Relaxed structures: I41md NbP(101) on P21/c Pb2O3(10-1)

5 cells of NbP(101) on 2 of Pb2O3(10-1), with [1-5-1] along [111]; the film is strained by +1.8% and −4.7% in the plane and +1.0% along its normal. The learned potential PET-MAD placed the film on the substrate, for up to three pairs of terminations. DFT then relaxed up to 6 Å on each side of the interface, with the rest of the substrate held and the rest of the film rigid, and the same atoms of each slab alone.

The interface (40 Nb, 84 O, 40 P and 56 Pb atoms), relaxed in r2SCAN+rVV10:
220
Lattice="5.6587 8.4903 0 -5.6587 8.4903 0 0 0 50.4" pbc="T T F"
O -3.427 5.737 7.587
O 2.231 5.737 7.587
O -0.674 4.028 7.812
O -0.674 12.518 7.812
O -3.62 10.781 8.136
O 2.038 10.781 8.136
Pb -1.531 10.355 8.532
Pb 4.127 10.355 8.532
Pb -1.588 5.79 8.604
Pb -1.588 14.28 8.604
Pb 1.277 4.136 8.707
Pb -4.349 7.993 8.684
Pb 1.31 7.993 8.684
Pb 1.277 12.626 8.707
O -2.132 7.78 9.208
O 3.527 7.78 9.208
O 0.301 6.036 9.601
O 0.301 14.527 9.601
O -2.617 4.652 10.103
O 3.041 4.652 10.103
O 0.344 3.166 10.497
O 0.344 11.657 10.497
O -2.244 10.251 10.853
O 3.415 10.251 10.853
O -4.896 8.591 10.974
O 0.763 8.591 10.974
Pb -1.411 8.078 11.558
Pb 4.247 8.078 11.558
Pb -1.43 3.64 11.663
Pb -1.43 12.13 11.663
Pb -4.21 10.35 11.924
Pb 1.449 10.35 11.924
Pb 1.471 5.864 12.009
Pb 1.471 14.355 12.009
O -0.726 5.425 12.514
O -0.726 13.915 12.514
O 2.313 3.706 12.701
O 2.313 12.196 12.701
O -0.381 2.354 13.119
O -0.381 10.844 13.119
O -3.211 9.325 13.669
O 2.448 9.325 13.669
O -0.516 7.973 14.088
O 5.142 7.973 14.088
O -3.547 6.283 14.335
O 2.111 6.283 14.335
Pb -1.359 5.807 14.791
Pb -1.39 9.847 14.818
Pb 4.269 9.847 14.818
Pb -1.359 14.297 14.791
Pb 1.359 3.631 15.204
Pb -4.269 8.081 15.177
Pb 1.39 8.081 15.177
Pb 1.359 12.121 15.204
O -2.111 11.646 15.66
O 3.547 11.645 15.66
O 0.516 1.465 15.907
O 0.516 9.955 15.907
O -2.448 8.603 16.326
O 3.21 8.603 16.326
O 0.381 7.084 16.875
O 0.381 15.574 16.875
O -2.313 5.732 17.294
O 3.346 5.732 17.294
O 0.718 4.042 17.541
O 0.718 12.532 17.541
Pb -1.47 3.566 17.997
Pb -1.439 7.606 18.024
Pb 4.219 7.606 18.024
Pb -1.471 12.056 17.997
Pb 1.439 5.84 18.383
Pb -4.188 9.88 18.41
Pb 1.47 9.88 18.41
Pb 1.439 14.33 18.383
O -0.718 9.405 18.866
O 4.94 9.405 18.866
O -3.346 7.714 19.113
O 2.313 7.714 19.113
O -0.381 6.362 19.532
O -0.381 14.852 19.532
O -3.211 4.843 20.082
O 2.448 4.843 20.082
O -0.516 3.491 20.5
O -0.516 11.981 20.5
O -3.547 10.291 20.747
O 2.111 10.291 20.747
Pb -1.39 5.365 21.23
Pb -1.359 9.815 21.203
Pb 4.3 9.815 21.203
Pb -1.39 13.855 21.23
Pb 1.39 3.599 21.59
Pb -4.3 7.639 21.617
Pb 1.359 7.639 21.617
Pb 1.39 12.089 21.59
O -2.111 7.163 22.072
O 3.547 7.163 22.072
O 0.516 5.473 22.32
O 0.516 13.963 22.32
O -2.448 4.121 22.738
O -2.448 12.611 22.738
O 0.381 2.602 23.288
O 0.381 11.092 23.288
O -2.313 9.74 23.706
O 3.346 9.74 23.706
O -5.017 8.003 23.911
O 0.68 8.032 23.956
Pb -1.442 3.121 24.431
Pb -1.51 7.587 24.378
Pb 4.127 7.585 24.402
Pb -1.422 11.625 24.431
Pb 1.435 14.002 24.695
Pb 1.486 5.382 24.822
Pb -4.257 9.81 24.777
Pb 1.433 9.823 24.795
O -0.685 13.444 25.244
O -0.711 4.925 25.342
O -3.3 11.668 25.583
O 2.341 11.699 25.595
O -0.399 1.896 25.939
O -0.304 10.486 26.014
O -3.346 8.729 26.343
O 2.377 8.793 26.436
O -3.591 5.614 27.131
O -0.77 7.406 27.081
O -0.632 16.029 27.086
O 1.984 5.42 27.213
Pb -1.39 5.348 27.488
Pb -1.562 9.459 27.602
Pb 4.126 9.465 27.64
Pb 1.285 11.944 27.722
Pb -1.393 13.917 27.653
Pb 1.506 3.332 27.922
Pb -4.261 7.549 28.088
Pb 1.342 7.501 28.116
O 0.624 9.857 29.172
O -2.3 12.048 29.293
O 3.35 6.688 29.466
O -2.805 6.665 30.423
O -2.87 9.732 30.43
O 2.873 11.867 30.382
P 0.149 13.436 30.623
P 0.229 3.345 30.717
P 0.253 9.987 30.707
P 0.177 6.656 30.761
P -5.609 8.444 30.75
Nb -1.705 11.562 31
Nb -1.696 4.988 31.23
Nb 4.054 6.677 31.157
Nb -1.69 8.293 31.258
Nb 4.039 10.279 31.255
Nb -4.172 6.642 31.993
Nb -4.162 10.048 32.022
Nb 1.518 11.771 32.005
Nb 1.413 4.977 32.096
Nb 1.423 8.31 32.128
P 3.705 8.39 33.049
P -1.935 13.375 32.993
P -1.929 10.034 33.125
P -1.941 3.3 33.152
P -1.953 6.639 33.156
P 1.098 3.244 33.903
P 1.104 6.644 33.938
P -4.599 8.335 33.869
P 1.089 10.079 33.881
P 1.053 13.446 33.866
Nb -0.703 15.135 34.449
Nb -0.678 1.564 34.464
Nb -0.648 4.958 34.479
Nb -0.651 8.346 34.48
Nb -0.678 11.746 34.474
Nb 2.397 4.943 35.23
Nb -3.295 6.652 35.248
Nb 2.389 8.363 35.238
Nb -3.287 10.034 35.243
Nb 2.368 11.758 35.251
P -1.045 3.256 36.337
P -1.045 6.652 36.337
P 4.614 8.35 36.337
P -1.045 10.049 36.337
P -1.045 13.445 36.337
P 1.993 3.254 37.106
P 1.993 6.65 37.106
P -3.666 8.348 37.106
P 1.993 10.046 37.106
P 1.993 13.442 37.106
Nb 0.249 1.558 37.687
Nb 0.249 4.955 37.687
Nb 0.249 8.351 37.687
Nb 0.249 11.747 37.687
Nb 0.249 15.143 37.687
Nb 3.288 4.952 38.471
Nb -2.37 6.65 38.471
Nb 3.288 8.348 38.471
Nb -2.37 10.046 38.471
Nb 3.288 11.744 38.471
P -0.118 3.256 39.543
P -0.118 6.652 39.543
P 5.54 8.351 39.543
P -0.118 10.049 39.543
P -0.118 13.445 39.543
P -2.724 4.951 40.374
P 2.934 6.649 40.374
P -2.724 8.347 40.374
P 2.934 10.045 40.374
P -2.724 11.743 40.374
Nb 1.133 4.955 40.935
Nb 1.133 8.351 40.935
Nb -4.526 10.049 40.935
Nb 1.133 11.747 40.935
Nb 1.133 15.143 40.935
Nb -1.383 3.252 41.59
Nb -1.383 6.648 41.59
Nb 4.275 8.346 41.59
Nb -1.384 10.044 41.59
Nb -1.384 13.44 41.59
P 0.69 3.257 42.801
P 0.69 6.653 42.801
P -4.969 8.351 42.801
P 0.69 10.049 42.801
P 0.69 13.445 42.801

The strained slab of I41md NbP(101) alone (40 Nb and 40 P atoms), relaxed in r2SCAN+rVV10:
80
Lattice="5.6587 8.4903 0 -5.6587 8.4903 0 0 0 25.6" pbc="T T F"
P 0.147 3.233 6.793
P 0.146 6.629 6.793
P -5.512 8.327 6.793
P 0.146 10.025 6.793
P 0.147 13.421 6.793
Nb -1.574 4.931 7.325
Nb 4.085 6.629 7.325
Nb -1.574 8.327 7.325
Nb 4.085 10.025 7.325
Nb -1.574 11.723 7.325
Nb 1.437 4.931 8.084
Nb -4.221 6.629 8.085
Nb 1.437 8.327 8.085
Nb -4.221 10.025 8.085
Nb 1.437 11.723 8.085
P -1.97 3.233 9.101
P -1.97 6.629 9.101
P 3.689 8.327 9.101
P -1.97 10.025 9.101
P -1.97 13.421 9.101
P 1.085 3.233 9.931
P 1.085 6.629 9.931
P -4.573 8.327 9.931
P 1.085 10.025 9.931
P 1.085 13.421 9.931
Nb -0.675 1.535 10.477
Nb -0.675 4.931 10.477
Nb -0.675 8.327 10.477
Nb -0.675 11.723 10.477
Nb -0.675 15.12 10.477
Nb 2.389 4.931 11.263
Nb -3.27 6.629 11.263
Nb 2.389 8.327 11.263
Nb -3.27 10.025 11.263
Nb 2.389 11.723 11.263
P -1.037 3.234 12.359
P -1.037 6.63 12.359
P 4.622 8.328 12.359
P -1.037 10.026 12.359
P -1.037 13.422 12.359
P 2.001 3.231 13.128
P 2.001 6.628 13.128
P -3.658 8.326 13.128
P 2.001 10.024 13.128
P 2.001 13.42 13.128
Nb 0.257 1.536 13.709
Nb 0.257 4.932 13.709
Nb 0.257 8.328 13.709
Nb 0.257 11.725 13.709
Nb 0.257 15.121 13.709
Nb -2.362 6.628 14.492
Nb 3.296 8.326 14.492
Nb -2.362 10.024 14.492
Nb 3.296 11.722 14.492
Nb -2.362 13.42 14.492
P -0.11 3.234 15.565
P -0.11 6.63 15.565
P 5.549 8.328 15.565
P -0.11 10.026 15.565
P -0.11 13.422 15.565
P -2.716 4.929 16.395
P 2.943 6.627 16.395
P -2.716 8.325 16.395
P 2.943 10.023 16.395
P -2.716 11.721 16.395
Nb 1.141 4.932 16.957
Nb 1.141 8.329 16.957
Nb -4.517 10.027 16.957
Nb 1.141 11.725 16.957
Nb 1.141 15.121 16.957
Nb -1.375 3.23 17.612
Nb -1.375 6.626 17.612
Nb 4.283 8.324 17.612
Nb -1.375 10.022 17.612
Nb -1.375 13.418 17.612
P 0.698 3.235 18.823
P 0.698 6.631 18.823
P -4.96 8.329 18.823
P 0.698 10.027 18.823
P 0.698 13.423 18.823
